Relaxed structures: F-43m InP(110) on Pnma LaLuO3(100)

2 cells of InP(110) on 1 of LaLuO3(100), with [001] along [001]; the film is strained by −0.4% and −1.8% in the plane and +1.1% along its normal. The learned potential PET-MAD placed the film on the substrate, for up to three pairs of terminations. DFT then relaxed up to 6 Å on each side of the interface, with the rest of the substrate held and the rest of the film rigid, and the same atoms of each slab alone.

The interface (22 In, 14 La, 14 Lu, 42 O and 22 P atoms), relaxed in r2SCAN+rVV10:
114
Lattice="5.7778 0 0 0 8.2952 0 0 0 56" pbc="T T F"
O 3.693 0.135 6.7
O 3.691 4.013 6.701
O 0.62 2.074 7.246
La 2.971 6.224 7.344
Lu 5.632 0.097 7.598
Lu 5.629 4.053 7.597
La 2.863 2.075 7.704
O 5.24 6.221 7.753
O 1.671 4.697 8.739
O 1.673 7.745 8.738
O 4.712 0.478 9.422
O 4.71 3.668 9.422
O 2.211 2.074 10.205
La 0.128 6.221 10.191
Lu 2.869 0.005 10.503
Lu 2.869 4.143 10.504
O 3.552 6.222 10.759
La 5.707 2.074 10.863
O 1.131 4.659 11.711
O 1.131 7.784 11.711
O 4.02 0.511 12.339
O 4.02 3.636 12.339
O 0.673 2.074 13.232
La 2.809 6.221 13.225
Lu 0 0 13.514
Lu 0 4.148 13.514
La 2.969 2.074 13.803
O 5.105 6.221 13.795
O 1.758 4.659 14.689
O 1.758 7.784 14.689
O 4.647 0.511 15.317
O 4.647 3.636 15.317
O 2.216 2.074 16.21
La 0.08 6.221 16.203
Lu 2.889 0 16.492
Lu 2.889 4.148 16.492
La 5.698 2.074 16.781
O 3.562 6.221 16.773
O 1.131 4.659 17.667
O 1.131 7.784 17.667
O 4.02 0.511 18.295
O 4.02 3.636 18.295
O 0.673 2.074 19.188
La 2.809 6.221 19.181
Lu 0 0 19.47
Lu 0 4.148 19.47
La 2.969 2.074 19.759
O 5.105 6.221 19.751
O 1.758 4.659 20.645
O 1.758 7.784 20.645
O 4.642 0.524 21.243
O 4.643 3.623 21.243
O 2.278 2.073 22.276
La 0.052 6.221 22.315
Lu 2.907 4.157 22.388
Lu 2.907 8.285 22.388
La 5.702 2.073 22.713
O 3.484 6.221 22.654
O 1.187 4.542 23.638
O 1.185 7.902 23.636
O 4.089 0.448 24.206
O 4.088 3.698 24.207
O 0.516 2.073 25.049
O 5.25 6.221 24.961
La 2.917 6.218 25.056
La 2.786 2.072 25.317
Lu 0.064 4.213 25.416
Lu 0.064 8.229 25.415
O 1.994 4.332 26.364
O 1.993 8.101 26.363
P 4.432 2.062 27.882
P 4.558 6.209 27.948
In 2.991 4.213 28.239
In 2.992 8.208 28.238
In 5.722 2.061 30.085
P 1.412 4.131 30.198
In 5.733 6.208 30.175
P 1.413 8.286 30.197
P 4.338 2.06 32.244
In 2.861 0.001 32.286
In 2.862 4.119 32.286
P 4.304 6.208 32.28
In 5.744 2.058 34.377
P 1.424 4.132 34.376
In 5.744 6.205 34.377
P 1.424 8.28 34.376
P 4.313 2.058 36.48
In 2.855 4.131 36.48
P 4.313 6.206 36.48
In 2.855 8.279 36.48
In 5.744 2.058 38.584
P 1.424 4.132 38.583
In 5.744 6.205 38.584
P 1.424 8.28 38.583
P 4.313 2.058 40.687
In 2.855 4.131 40.687
P 4.313 6.206 40.687
In 2.855 8.279 40.687
In 5.744 2.058 42.791
P 1.424 4.132 42.79
In 5.744 6.205 42.791
P 1.424 8.28 42.79
P 4.344 2.061 44.917
In 2.877 4.135 44.858
P 4.344 6.209 44.917
In 2.877 8.283 44.858
P 1.433 4.135 46.969
P 1.433 8.283 46.969
In 5.755 2.061 47.072
In 5.755 6.209 47.072
In 3.274 4.139 48.668
In 3.274 8.286 48.668
P 4.508 2.063 49.325
P 4.508 6.211 49.325

The strained slab of F-43m InP(110) alone (22 In and 22 P atoms), relaxed in r2SCAN+rVV10:
44
Lattice="5.7778 0 0 0 8.2952 0 0 0 34.56" pbc="T T F"
P 4.532 2.054 6.523
P 4.532 6.201 6.523
In 3.295 4.128 7.189
In 3.295 8.275 7.189
In 5.763 2.052 8.774
In 5.763 6.2 8.774
P 1.448 4.126 8.893
P 1.448 8.274 8.893
P 4.365 2.049 10.941
P 4.365 6.197 10.941
In 2.898 4.123 10.998
In 2.898 8.271 10.998
In 5.765 2.044 13.071
P 1.445 4.119 13.071
In 5.765 6.192 13.071
P 1.445 8.267 13.071
P 4.334 2.045 15.175
In 2.876 4.118 15.175
P 4.334 6.193 15.175
In 2.876 8.266 15.175
In 5.765 2.044 17.278
P 1.445 4.119 17.278
In 5.765 6.192 17.278
P 1.445 8.267 17.278
P 4.334 2.045 19.381
In 2.876 4.118 19.382
P 4.334 6.193 19.381
In 2.876 8.266 19.382
In 5.765 2.044 21.485
P 1.445 4.119 21.485
In 5.765 6.192 21.485
P 1.445 8.267 21.485
P 4.365 2.048 23.612
In 2.898 4.122 23.552
P 4.365 6.195 23.612
In 2.898 8.27 23.552
P 1.453 4.122 25.664
P 1.453 8.27 25.664
In 5.776 2.048 25.767
In 5.776 6.196 25.767
In 3.295 4.125 27.363
In 3.295 8.273 27.363
P 4.529 2.05 28.02
P 4.529 6.198 28.02
